Relaxed structures from a DFT study of RuO4 adsorbed on a free sheet of graphene

They can include metastable forms and reference structures, such as a clean host or a free molecule. Learned potentials proposed many of the starting structures, and made any amorphous part.

A slab (C50O4Ru), relaxed in r2SCAN+rVV10 with the first atom held:
55
Lattice="12.2736 0 0 -6.1368 10.6293 0 0 0 17" pbc="T T F"
C 0 0 5.001
C 2.454 0 5.011
C 4.909 0 5.014
C 7.364 0 5.011
C 9.819 0 5.004
C 0 1.417 4.992
C 2.454 1.417 5.006
C 4.909 1.417 5.014
C 7.365 1.417 5.006
C 9.818 1.417 4.992
C -1.228 2.125 4.985
C 1.227 2.126 4.994
C 3.682 2.126 5.011
C 6.137 2.126 5.011
C 8.591 2.126 4.994
C -1.228 3.542 4.979
C 1.227 3.543 4.992
C 3.682 3.543 5.011
C 6.137 3.543 5.01
C 8.592 3.543 4.992
C -2.455 4.252 4.984
C 0 4.252 4.985
C 2.454 4.251 5.004
C 4.909 4.252 5.013
C 7.364 4.251 5.003
C -2.454 5.669 4.992
C 0 5.669 4.992
C 2.454 5.668 5.008
C 4.909 5.669 5.015
C 7.365 5.668 5.008
C -3.682 6.377 5.003
C -1.228 6.377 4.994
C 1.227 6.377 5.004
C 3.682 6.377 5.015
C 6.137 6.377 5.015
C -3.682 7.794 5.01
C -1.227 7.794 5.006
C 1.227 7.794 5.011
C 3.682 7.794 5.016
C 6.137 7.795 5.015
C -4.909 8.503 5.013
C -2.455 8.503 5.011
C 0 8.503 5.011
C 2.454 8.503 5.014
C 4.909 8.503 5.015
C -4.909 9.92 5.01
C -2.455 9.92 5.014
C 0 9.92 5.014
C 2.455 9.92 5.011
C 4.91 9.921 5.007
O 9.652 2.749 7.957
O 0.143 2.752 7.962
O -1.242 5.147 7.956
Ru -1.241 3.55 8.525
O -1.244 3.553 10.214

A slab (C50O4Ru), relaxed in r2SCAN+rVV10 with the first atom held:
55
Lattice="12.2736 0 0 -6.1368 10.6293 0 0 0 17" pbc="T T F"
C 0 0 5.001
C 2.455 0 5.007
C 4.909 0 5.013
C 7.364 0 5.013
C 9.819 0 5.007
C 0 1.417 5.003
C 2.455 1.417 5.012
C 4.909 1.417 5.017
C 7.364 1.417 5.013
C 9.819 1.418 5.005
C -1.228 2.126 5.001
C 1.227 2.126 5.008
C 3.682 2.126 5.017
C 6.137 2.126 5.016
C 8.591 2.127 5.006
C -1.227 3.543 4.995
C 1.227 3.543 5.008
C 3.682 3.543 5.017
C 6.137 3.543 5.012
C 8.591 3.543 4.998
C -2.455 4.252 4.991
C 0 4.252 4.998
C 2.454 4.252 5.014
C 4.909 4.252 5.015
C 7.364 4.252 5
C -2.455 5.669 4.985
C 0 5.669 4.997
C 2.454 5.669 5.012
C 4.91 5.669 5.012
C 7.364 5.669 4.996
C -3.682 6.378 4.989
C -1.227 6.378 4.99
C 1.227 6.377 5.006
C 3.682 6.377 5.013
C 6.137 6.377 5.004
C -3.682 7.795 4.993
C -1.228 7.795 4.996
C 1.227 7.794 5.008
C 3.682 7.795 5.01
C 6.137 7.794 5.002
C -4.909 8.503 4.998
C -2.455 8.503 4.996
C -0.001 8.503 5.006
C 2.454 8.503 5.011
C 4.909 8.503 5.006
C -4.909 9.92 5.002
C -2.455 9.92 5.006
C 0 9.92 5.012
C 2.455 9.921 5.011
C 4.909 9.921 5.004
O -1.07 4.871 7.959
O 8.438 4.875 7.961
O -2.45 7.267 7.95
Ru -2.451 5.673 8.525
O -2.45 5.68 10.214

A slab (C50O4Ru), relaxed in r2SCAN+rVV10 with the first atom held:
55
Lattice="12.2736 0 0 -6.1368 10.6293 0 0 0 17" pbc="T T F"
C 0 0 5.001
C 2.454 0 5.008
C 4.908 0 5.031
C 7.363 0 5.04
C 9.819 0 5.027
C 0 1.417 5.016
C 2.454 1.417 5.022
C 4.909 1.417 5.037
C 7.364 1.417 5.042
C 9.819 1.417 5.031
C -1.228 2.126 5.027
C 1.227 2.126 5.024
C 3.682 2.126 5.035
C 6.136 2.126 5.043
C 8.591 2.126 5.038
C -1.228 3.543 5.033
C 1.227 3.543 5.036
C 3.682 3.543 5.041
C 6.136 3.543 5.041
C 8.591 3.544 5.036
C -2.455 4.253 5.032
C -0.001 4.252 5.036
C 2.454 4.252 5.041
C 4.909 4.252 5.041
C 7.364 4.253 5.034
C -2.455 5.669 5.023
C -0.001 5.67 5.036
C 2.454 5.669 5.043
C 4.91 5.67 5.034
C 7.364 5.669 5.021
C -3.683 6.378 5.014
C -1.228 6.378 5.025
C 1.227 6.378 5.041
C 3.682 6.378 5.038
C 6.136 6.378 5.02
C -3.682 7.795 5.003
C -1.228 7.795 5.023
C 1.227 7.795 5.04
C 3.682 7.795 5.033
C 6.136 7.795 5.01
C -4.91 8.504 5
C -2.455 8.504 5.011
C -0.001 8.503 5.034
C 2.454 8.503 5.038
C 4.909 8.503 5.018
C -4.91 9.921 4.999
C -2.455 9.921 5.015
C -0.001 9.921 5.037
C 2.454 9.921 5.036
C 4.909 9.921 5.013
O -2.309 7.015 7.983
O 7.2 7.011 7.976
O -3.695 9.408 7.968
Ru -3.694 7.814 8.544
O -3.698 7.822 10.232
